Relaxed structures from a DFT study of the etch step *Hf + *OH + HCl(g) → *Hf-Cl + H2O(g) (HCl turning OH into H2O) on hydroxylated monoclinic HfO2(001), with 7.6 bridging OH per nm²

They can include metastable forms and reference structures, such as a clean host or a free molecule. Learned potentials proposed many of the starting structures, and made any amorphous part.

A slab (H16Hf32O72), relaxed in r2SCAN+rVV10 with the first 36 atoms held:
120
Lattice="10.179 0 0 0 10.3684 0 0 0 25" pbc="T T F"
H 3.292 1.962 6
H 8.381 1.962 6.001
H 3.289 7.146 6
H 8.379 7.145 6
O 3.831 1.323 6.473
O 8.92 1.323 6.473
O 3.829 6.508 6.472
O 8.919 6.507 6.472
H 0.565 0.193 6.641
H 5.654 0.192 6.641
H 0.564 5.377 6.64
H 5.653 5.374 6.643
O 4.339 3.886 6.775
O 9.429 3.885 6.775
O 4.34 9.069 6.774
O 9.429 9.069 6.774
O 1.188 0.791 7.1
O 6.277 0.791 7.099
O 1.187 5.975 7.099
O 6.276 5.973 7.1
Hf 2.993 4.966 7.691
Hf 8.083 4.966 7.691
Hf 2.994 10.15 7.691
Hf 8.083 10.15 7.691
Hf 5.069 2.405 7.925
Hf 10.159 2.406 7.924
Hf 5.069 7.59 7.924
Hf 10.158 7.59 7.924
O 1.733 3.438 8.218
O 6.823 3.437 8.218
O 1.733 8.621 8.218
O 6.823 8.621 8.218
O 3.591 1.225 9.029
O 8.681 1.225 9.029
O 3.591 6.409 9.028
O 8.681 6.409 9.028
O 4.034 3.887 9.313
O 9.123 3.887 9.313
O 4.033 9.071 9.312
O 9.123 9.072 9.312
O 0.815 1.642 9.834
O 5.905 1.642 9.834
O 0.815 6.826 9.833
O 5.905 6.826 9.834
Hf 2.463 2.771 10.203
Hf 7.552 2.771 10.203
Hf 2.462 7.955 10.203
Hf 7.552 7.956 10.202
Hf 4.699 0.218 10.655
Hf 9.789 0.218 10.655
Hf 4.7 5.402 10.655
Hf 9.789 5.402 10.655
O 1.296 4.257 10.948
O 6.386 4.257 10.948
O 1.297 9.441 10.948
O 6.386 9.442 10.948
O 3.13 1.326 11.597
O 8.219 1.326 11.597
O 3.13 6.511 11.597
O 8.219 6.511 11.597
O 3.622 3.838 11.878
O 8.712 3.839 11.878
O 3.622 9.023 11.878
O 8.711 9.023 11.878
O 0.363 0.906 12.533
O 5.453 0.906 12.533
O 0.363 6.09 12.533
O 5.452 6.09 12.533
Hf 2.055 4.948 12.82
Hf 7.145 4.948 12.82
Hf 2.056 10.132 12.82
Hf 7.145 10.133 12.82
Hf 4.288 2.4 13.274
Hf 9.378 2.4 13.274
Hf 4.288 7.584 13.274
Hf 9.377 7.584 13.273
O 0.859 3.511 13.628
O 5.948 3.51 13.628
O 0.859 8.694 13.628
O 5.949 8.694 13.628
O 2.712 1.282 14.171
O 7.801 1.282 14.171
O 2.712 6.466 14.171
O 7.801 6.466 14.171
O 3.172 3.947 14.44
O 8.262 3.948 14.44
O 3.172 9.132 14.44
O 8.262 9.132 14.44
O 5.001 1.757 15.271
O 10.091 1.757 15.271
O 5.001 6.941 15.271
O 10.091 6.94 15.27
Hf 1.679 2.76 15.544
Hf 6.768 2.761 15.544
Hf 1.678 7.945 15.544
Hf 6.768 7.945 15.544
Hf 3.747 0.215 15.792
Hf 8.836 0.215 15.792
Hf 3.747 5.399 15.792
Hf 8.836 5.399 15.792
O 0.481 4.398 16.339
O 5.571 4.398 16.339
O 0.48 9.581 16.339
O 5.571 9.582 16.339
O 2.398 1.293 16.718
O 7.488 1.294 16.718
O 2.399 6.478 16.718
O 7.489 6.478 16.718
H 1.101 5.003 16.795
H 6.191 5.003 16.795
H 1.101 10.186 16.796
H 6.191 10.187 16.794
O 2.919 3.849 16.996
O 8.008 3.849 16.996
O 2.918 9.034 16.996
O 8.008 9.034 16.997
H 3.449 3.206 17.473
H 8.538 3.206 17.473
H 3.448 8.39 17.473
H 8.539 8.39 17.472

A slab (ClH17Hf32O72), relaxed in r2SCAN+rVV10 with the first 36 atoms held:
122
Lattice="10.179 0 0 0 10.3684 0 0 0 25" pbc="T T F"
H 3.292 1.962 6
H 8.381 1.962 6.001
H 3.289 7.146 6
H 8.379 7.145 6
O 3.831 1.323 6.473
O 8.92 1.323 6.473
O 3.829 6.508 6.472
O 8.919 6.507 6.472
H 0.565 0.193 6.641
H 5.654 0.192 6.641
H 0.564 5.377 6.64
H 5.653 5.374 6.643
O 4.339 3.886 6.775
O 9.429 3.885 6.775
O 4.34 9.069 6.774
O 9.429 9.069 6.774
O 1.188 0.791 7.1
O 6.277 0.791 7.099
O 1.187 5.975 7.099
O 6.276 5.973 7.1
Hf 2.993 4.966 7.691
Hf 8.083 4.966 7.691
Hf 2.994 10.15 7.691
Hf 8.083 10.15 7.691
Hf 5.069 2.405 7.925
Hf 10.159 2.406 7.924
Hf 5.069 7.59 7.924
Hf 10.158 7.59 7.924
O 1.733 3.438 8.218
O 6.823 3.437 8.218
O 1.733 8.621 8.218
O 6.823 8.621 8.218
O 3.591 1.225 9.029
O 8.681 1.225 9.029
O 3.591 6.409 9.028
O 8.681 6.409 9.028
O 4.034 3.886 9.312
O 9.122 3.888 9.315
O 4.033 9.071 9.312
O 9.123 9.071 9.313
O 0.818 1.638 9.831
O 5.905 1.642 9.833
O 0.817 6.822 9.83
O 5.906 6.825 9.832
Hf 2.462 2.771 10.203
Hf 7.551 2.772 10.204
Hf 2.462 7.954 10.202
Hf 7.552 7.956 10.203
Hf 4.699 0.218 10.655
Hf 9.788 0.219 10.655
Hf 4.702 5.4 10.654
Hf 9.787 5.405 10.656
O 6.387 9.443 10.947
O 1.292 4.253 10.952
O 6.387 4.254 10.953
O 1.29 9.433 10.956
O 3.13 1.327 11.594
O 8.218 1.327 11.599
O 3.132 6.509 11.595
O 8.219 6.511 11.597
O 3.621 3.838 11.876
O 8.711 3.84 11.885
O 3.618 9.024 11.876
O 8.712 9.024 11.879
O 0.366 0.915 12.526
O 5.453 0.909 12.532
O 0.368 6.103 12.529
O 5.457 6.09 12.528
Hf 2.05 4.946 12.818
Hf 7.15 4.952 12.827
Hf 2.054 10.135 12.82
Hf 7.144 10.135 12.821
Hf 4.292 2.403 13.274
Hf 9.371 2.396 13.278
Hf 4.289 7.58 13.267
Hf 9.383 7.592 13.28
O 0.849 3.513 13.635
O 5.947 3.519 13.639
O 5.945 8.695 13.619
O 0.849 8.721 13.66
O 2.717 1.282 14.165
O 7.792 1.288 14.177
O 2.702 6.471 14.166
O 7.814 6.472 14.171
O 3.165 3.946 14.43
O 3.174 9.129 14.439
O 8.255 9.139 14.436
O 8.264 3.957 14.456
O 4.999 6.926 15.244
O 10.093 1.729 15.262
O 4.995 1.761 15.28
O 10.098 6.944 15.276
Hf 1.672 2.754 15.537
Hf 1.702 7.913 15.545
Hf 6.763 7.934 15.531
Hf 6.767 2.77 15.557
Hf 3.747 0.208 15.787
Hf 8.817 0.213 15.802
Hf 3.763 5.378 15.783
Hf 8.838 5.409 15.817
O 0.482 4.383 16.346
O 5.554 9.57 16.333
O 5.575 4.399 16.357
O 0.471 9.601 16.443
O 2.356 1.253 16.702
O 7.486 1.3 16.727
O 7.434 6.45 16.703
O 2.433 6.459 16.709
H 1.132 10.281 16.73
H 1.094 4.964 16.839
H 6.201 5.029 16.779
H 6.18 10.156 16.802
O 2.926 3.815 16.976
O 8.015 3.849 17.007
O 2.918 9.018 16.987
O 7.987 9.013 16.958
H 3.434 3.197 17.505
H 8.542 3.213 17.495
H 3.437 8.387 17.492
H 8.374 8.449 17.639
H 0.297 8.704 17.838
Cl 0.063 7.792 18.791

A slab (ClH15Hf32O71), relaxed in r2SCAN+rVV10 with the first 36 atoms held:
119
Lattice="10.179 0 0 0 10.3684 0 0 0 25" pbc="T T F"
H 3.292 1.962 6
H 8.381 1.962 6.001
H 3.289 7.146 6
H 8.379 7.145 6
O 3.831 1.323 6.473
O 8.92 1.323 6.473
O 3.829 6.508 6.472
O 8.919 6.507 6.472
H 0.565 0.193 6.641
H 5.654 0.192 6.641
H 0.564 5.377 6.64
H 5.653 5.374 6.643
O 4.339 3.886 6.775
O 9.429 3.885 6.775
O 4.34 9.069 6.774
O 9.429 9.069 6.774
O 1.188 0.791 7.1
O 6.277 0.791 7.099
O 1.187 5.975 7.099
O 6.276 5.973 7.1
Hf 2.993 4.966 7.691
Hf 8.083 4.966 7.691
Hf 2.994 10.15 7.691
Hf 8.083 10.15 7.691
Hf 5.069 2.405 7.925
Hf 10.159 2.406 7.924
Hf 5.069 7.59 7.924
Hf 10.158 7.59 7.924
O 1.733 3.438 8.218
O 6.823 3.437 8.218
O 1.733 8.621 8.218
O 6.823 8.621 8.218
O 3.591 1.225 9.029
O 8.681 1.225 9.029
O 3.591 6.409 9.028
O 8.681 6.409 9.028
O 4.035 3.884 9.304
O 9.125 3.885 9.304
O 4.038 9.075 9.311
O 9.121 9.075 9.324
O 5.9 1.647 9.844
O 0.812 6.84 9.837
O 5.902 6.836 9.833
O 0.806 1.652 9.851
Hf 2.466 2.768 10.2
Hf 7.556 2.768 10.199
Hf 2.46 7.968 10.202
Hf 7.547 7.963 10.208
Hf 4.702 5.396 10.641
Hf 9.791 5.4 10.642
Hf 4.706 0.212 10.664
Hf 9.788 0.217 10.67
O 1.307 4.265 10.926
O 6.396 4.263 10.925
O 1.311 9.473 10.936
O 6.403 9.463 10.952
O 3.132 1.328 11.613
O 8.216 1.332 11.614
O 3.13 6.51 11.583
O 8.222 6.514 11.583
O 3.627 3.831 11.864
O 8.715 3.835 11.862
O 3.624 9.024 11.868
O 8.713 9.033 11.914
O 0.348 6.057 12.523
O 5.45 6.07 12.508
O 0.348 0.884 12.576
O 5.446 0.885 12.565
Hf 2.058 4.953 12.801
Hf 7.152 4.961 12.798
Hf 2.062 10.137 12.835
Hf 7.154 10.136 12.858
Hf 4.28 7.561 13.241
Hf 4.267 2.391 13.275
Hf 9.354 2.406 13.272
Hf 9.39 7.564 13.272
O 0.925 8.62 13.545
O 0.867 3.487 13.61
O 5.949 3.498 13.61
O 5.988 8.647 13.58
O 2.717 6.447 14.142
O 7.814 6.454 14.138
O 2.716 1.276 14.215
O 7.822 1.278 14.213
O 3.163 3.95 14.411
O 8.253 3.965 14.41
O 3.226 9.117 14.428
O 8.283 9.113 14.535
O 4.999 6.906 15.198
O 10.097 6.93 15.238
O 5 1.776 15.294
O 10.065 1.833 15.315
Hf 1.673 2.79 15.489
Hf 6.747 2.807 15.487
Hf 1.647 8.017 15.541
Hf 6.684 7.979 15.546
Hf 3.914 0.084 15.795
Hf 9.032 0.143 15.806
Hf 3.726 5.42 15.767
Hf 8.817 5.438 15.771
O 0.585 9.642 16.065
O 5.609 9.534 16.238
O 0.502 4.43 16.282
O 5.571 4.42 16.296
H 1.114 5.067 16.71
H 6.201 5.081 16.673
O 2.411 6.507 16.709
O 7.401 6.451 16.665
O 2.399 1.255 16.81
O 7.441 1.284 16.792
O 2.932 3.791 16.92
O 8.03 3.801 16.911
H 1.749 0.545 16.992
H 6.802 0.578 17.009
O 2.95 9.06 17.035
H 3.396 3.229 17.542
H 3.44 8.384 17.51
H 8.463 3.246 17.56
Cl 8.286 9.025 17.661

A slab (ClH15Hf32O71), relaxed in r2SCAN+rVV10 with the first 36 atoms held:
119
Lattice="10.179 0 0 0 10.3684 0 0 0 25" pbc="T T F"
H 3.292 1.962 6
H 8.381 1.962 6.001
H 3.289 7.146 6
H 8.379 7.145 6
O 3.831 1.323 6.473
O 8.92 1.323 6.473
O 3.829 6.508 6.472
O 8.919 6.507 6.472
H 0.565 0.193 6.641
H 5.654 0.192 6.641
H 0.564 5.377 6.64
H 5.653 5.374 6.643
O 4.339 3.886 6.775
O 9.429 3.885 6.775
O 4.34 9.069 6.774
O 9.429 9.069 6.774
O 1.188 0.791 7.1
O 6.277 0.791 7.099
O 1.187 5.975 7.099
O 6.276 5.973 7.1
Hf 2.993 4.966 7.691
Hf 8.083 4.966 7.691
Hf 2.994 10.15 7.691
Hf 8.083 10.15 7.691
Hf 5.069 2.405 7.925
Hf 10.159 2.406 7.924
Hf 5.069 7.59 7.924
Hf 10.158 7.59 7.924
O 1.733 3.438 8.218
O 6.823 3.437 8.218
O 1.733 8.621 8.218
O 6.823 8.621 8.218
O 3.591 1.225 9.029
O 8.681 1.225 9.029
O 3.591 6.409 9.028
O 8.681 6.409 9.028
O 4.035 3.884 9.307
O 9.125 3.887 9.307
O 4.038 9.073 9.31
O 9.119 9.073 9.326
O 5.905 1.643 9.836
O 0.806 1.651 9.849
O 0.814 6.836 9.837
O 5.903 6.833 9.831
Hf 2.464 2.771 10.2
Hf 7.554 2.77 10.201
Hf 2.463 7.962 10.202
Hf 7.545 7.96 10.207
Hf 4.7 5.398 10.648
Hf 9.792 5.402 10.646
Hf 4.706 0.214 10.656
Hf 9.788 0.218 10.67
O 1.304 4.268 10.932
O 6.393 4.262 10.932
O 1.304 9.459 10.937
O 6.398 9.452 10.959
O 3.137 1.327 11.595
O 8.214 1.332 11.615
O 3.13 6.512 11.594
O 8.223 6.517 11.584
O 3.621 3.838 11.869
O 8.718 3.838 11.865
O 3.629 9.024 11.868
O 8.707 9.034 11.924
O 5.458 0.898 12.542
O 0.346 6.066 12.539
O 5.458 6.085 12.509
O 0.348 0.882 12.563
Hf 2.047 4.936 12.816
Hf 7.161 4.97 12.8
Hf 2.061 10.128 12.829
Hf 7.145 10.137 12.851
Hf 4.266 2.387 13.263
Hf 9.376 2.411 13.272
Hf 4.283 7.566 13.25
Hf 9.385 7.575 13.283
O 0.878 3.468 13.599
O 5.944 3.523 13.611
O 0.898 8.645 13.58
O 5.984 8.656 13.606
O 7.824 6.459 14.148
O 2.721 1.265 14.164
O 7.81 1.287 14.216
O 2.705 6.45 14.158
O 3.171 3.931 14.431
O 8.264 3.966 14.416
O 3.205 9.111 14.426
O 8.277 9.139 14.562
O 5.006 1.771 15.244
O 4.992 6.895 15.211
O 10.056 1.799 15.308
O 10.088 6.969 15.273
Hf 6.723 2.824 15.467
Hf 1.701 7.937 15.523
Hf 1.706 2.733 15.554
Hf 6.654 7.995 15.58
Hf 3.844 0.139 15.804
Hf 8.908 0.226 15.809
Hf 3.733 5.38 15.783
Hf 8.827 5.438 15.773
O 0.599 9.689 16.122
O 0.513 4.429 16.261
O 5.57 4.42 16.335
O 5.589 9.542 16.28
H 6.211 5.115 16.638
H 1.209 10.308 16.594
O 2.443 1.265 16.701
H 1.119 5.048 16.718
O 7.395 6.432 16.678
O 2.405 6.467 16.711
H 6.637 0.513 16.847
O 7.307 1.24 16.764
O 8.071 3.738 16.856
O 2.93 3.825 16.991
O 2.911 9.004 16.994
H 3.447 3.179 17.479
H 3.411 8.362 17.503
Cl 8.309 9.028 17.652
H 7.985 3.607 17.803

A slab (ClH15Hf32O71), relaxed in r2SCAN+rVV10 with the first 36 atoms held:
119
Lattice="10.179 0 0 0 10.3684 0 0 0 25" pbc="T T F"
H 3.29 1.96 6
H 8.38 1.96 6
H 3.29 7.15 6
H 8.38 7.15 6
O 3.83 1.32 6.47
O 8.92 1.32 6.47
O 3.83 6.51 6.47
O 8.92 6.51 6.47
H 0.56 0.19 6.64
H 5.65 0.19 6.64
H 0.56 5.38 6.64
H 5.65 5.37 6.64
O 4.34 3.89 6.77
O 9.43 3.88 6.77
O 4.34 9.07 6.77
O 9.43 9.07 6.77
O 1.19 0.79 7.1
O 6.28 0.79 7.1
O 1.19 5.98 7.1
O 6.28 5.97 7.1
Hf 2.99 4.97 7.69
Hf 8.08 4.97 7.69
Hf 2.99 10.15 7.69
Hf 8.08 10.15 7.69
Hf 5.07 2.41 7.92
Hf 10.16 2.41 7.92
Hf 5.07 7.59 7.92
Hf 10.16 7.59 7.92
O 1.73 3.44 8.22
O 6.82 3.44 8.22
O 1.73 8.62 8.22
O 6.82 8.62 8.22
O 3.59 1.22 9.03
O 8.68 1.22 9.03
O 3.59 6.41 9.03
O 8.68 6.41 9.03
O 4.033 3.885 9.307
O 9.123 3.887 9.307
O 4.036 9.069 9.308
O 9.12 9.069 9.321
O 0.811 1.645 9.839
O 5.903 1.645 9.833
O 0.816 6.827 9.831
O 5.904 6.827 9.832
Hf 2.464 2.768 10.202
Hf 7.553 2.769 10.2
Hf 2.461 7.958 10.2
Hf 7.549 7.955 10.208
Hf 4.704 0.214 10.653
Hf 9.787 0.219 10.659
Hf 4.7 5.399 10.651
Hf 9.79 5.402 10.65
O 1.3 4.259 10.941
O 6.39 4.26 10.94
O 1.299 9.448 10.943
O 6.395 9.447 10.952
O 3.135 1.325 11.598
O 8.219 1.329 11.597
O 3.13 6.512 11.593
O 8.221 6.513 11.593
O 3.624 3.836 11.874
O 8.713 3.841 11.87
O 3.625 9.023 11.868
O 8.71 9.03 11.914
O 0.363 0.902 12.542
O 5.455 0.893 12.537
O 0.359 6.082 12.529
O 5.449 6.081 12.528
Hf 2.056 4.945 12.815
Hf 7.146 4.95 12.813
Hf 2.056 10.128 12.82
Hf 7.144 10.128 12.842
Hf 4.288 2.393 13.27
Hf 9.38 2.409 13.263
Hf 4.281 7.58 13.256
Hf 9.384 7.574 13.283
O 0.867 3.508 13.62
O 5.956 3.499 13.613
O 0.875 8.668 13.601
O 5.968 8.665 13.615
O 2.711 1.275 14.173
O 7.823 1.276 14.164
O 2.714 6.457 14.163
O 7.802 6.468 14.161
O 3.176 3.939 14.438
O 8.264 3.955 14.433
O 3.188 9.125 14.427
O 8.258 9.119 14.542
O 4.99 6.938 15.246
O 5.008 1.745 15.259
O 10.079 1.801 15.276
O 10.093 6.93 15.264
Hf 1.691 2.767 15.548
Hf 6.764 2.768 15.537
Hf 1.687 7.938 15.531
Hf 6.737 7.901 15.543
Hf 3.751 0.209 15.789
Hf 8.877 0.256 15.795
Hf 3.745 5.39 15.79
Hf 8.836 5.392 15.794
O 0.575 9.65 16.19
O 0.489 4.397 16.34
O 5.564 4.391 16.325
O 5.597 9.578 16.319
O 2.423 1.31 16.721
O 7.476 1.291 16.696
H 6.198 5.033 16.725
O 7.387 6.388 16.664
O 2.408 6.478 16.714
H 1.153 10.21 16.745
H 6.213 10.222 16.733
H 1.101 5.003 16.805
O 8.019 3.832 16.985
O 2.921 3.854 16.999
O 2.933 9.025 16.985
H 3.446 3.211 17.481
H 8.537 3.193 17.479
H 3.429 8.394 17.51
Cl 8.217 8.95 17.589

A slab (ClH17Hf32O72), relaxed in r2SCAN+rVV10 with the first 36 atoms held:
122
Lattice="10.179 0 0 0 10.3684 0 0 0 25" pbc="T T F"
H 3.292 1.962 6
H 8.381 1.962 6.001
H 3.289 7.146 6
H 8.379 7.145 6
O 3.831 1.323 6.473
O 8.92 1.323 6.473
O 3.829 6.508 6.472
O 8.919 6.507 6.472
H 0.565 0.193 6.641
H 5.654 0.192 6.641
H 0.564 5.377 6.64
H 5.653 5.374 6.643
O 4.339 3.886 6.775
O 9.429 3.885 6.775
O 4.34 9.069 6.774
O 9.429 9.069 6.774
O 1.188 0.791 7.1
O 6.277 0.791 7.099
O 1.187 5.975 7.099
O 6.276 5.973 7.1
Hf 2.993 4.966 7.691
Hf 8.083 4.966 7.691
Hf 2.994 10.15 7.691
Hf 8.083 10.15 7.691
Hf 5.069 2.405 7.925
Hf 10.159 2.406 7.924
Hf 5.069 7.59 7.924
Hf 10.158 7.59 7.924
O 1.733 3.438 8.218
O 6.823 3.437 8.218
O 1.733 8.621 8.218
O 6.823 8.621 8.218
O 3.591 1.225 9.029
O 8.681 1.225 9.029
O 3.591 6.409 9.028
O 8.681 6.409 9.028
O 4.033 3.887 9.315
O 9.123 3.887 9.312
O 4.034 9.071 9.313
O 9.122 9.072 9.312
O 0.815 1.642 9.833
O 5.907 1.637 9.83
O 0.817 6.825 9.832
O 5.907 6.822 9.83
Hf 2.462 2.772 10.204
Hf 7.551 2.77 10.202
Hf 2.462 7.956 10.203
Hf 7.552 7.954 10.202
Hf 4.699 0.219 10.656
Hf 9.789 0.218 10.655
Hf 4.697 5.405 10.656
Hf 9.792 5.4 10.655
O 1.297 9.443 10.947
O 1.297 4.254 10.954
O 6.381 4.253 10.952
O 6.379 9.433 10.955
O 3.129 1.328 11.6
O 8.219 1.327 11.594
O 3.13 6.511 11.597
O 8.221 6.509 11.595
O 3.622 3.84 11.885
O 8.711 3.839 11.877
O 3.624 9.025 11.879
O 8.707 9.024 11.875
O 0.364 0.909 12.532
O 5.456 0.915 12.526
O 0.367 6.09 12.528
O 5.458 6.103 12.529
Hf 7.139 4.946 12.818
Hf 2.061 4.952 12.827
Hf 2.055 10.134 12.821
Hf 7.144 10.135 12.82
Hf 4.282 2.396 13.278
Hf 9.381 2.402 13.273
Hf 4.294 7.592 13.28
Hf 9.378 7.58 13.266
O 0.857 3.519 13.638
O 5.938 3.513 13.636
O 0.856 8.694 13.619
O 5.939 8.721 13.66
O 2.702 1.287 14.177
O 7.806 1.282 14.165
O 2.725 6.472 14.171
O 7.792 6.47 14.166
O 8.254 3.945 14.43
O 3.165 9.139 14.436
O 8.264 9.129 14.439
O 3.175 3.957 14.457
O 10.088 6.926 15.243
O 5.004 1.729 15.263
O 10.084 1.761 15.279
O 5.009 6.943 15.275
Hf 6.761 2.754 15.537
Hf 1.673 7.935 15.531
Hf 6.793 7.911 15.544
Hf 1.677 2.77 15.557
Hf 3.727 0.213 15.803
Hf 8.836 0.209 15.787
Hf 3.748 5.409 15.818
Hf 8.854 5.377 15.783
O 5.572 4.382 16.347
O 0.464 9.57 16.333
O 0.486 4.399 16.358
O 5.56 9.6 16.445
O 2.395 1.3 16.727
O 7.446 1.253 16.702
O 2.344 6.45 16.703
O 7.525 6.459 16.709
H 6.22 10.279 16.733
H 1.112 5.03 16.778
H 6.183 4.962 16.842
H 1.09 10.155 16.804
O 2.926 3.849 17.008
O 8.015 3.814 16.977
O 2.896 9.014 16.959
O 8.007 9.018 16.988
H 3.453 3.211 17.493
H 8.524 3.196 17.505
H 8.528 8.387 17.49
H 3.285 8.448 17.637
H 5.383 8.703 17.832
Cl 5.151 7.789 18.786
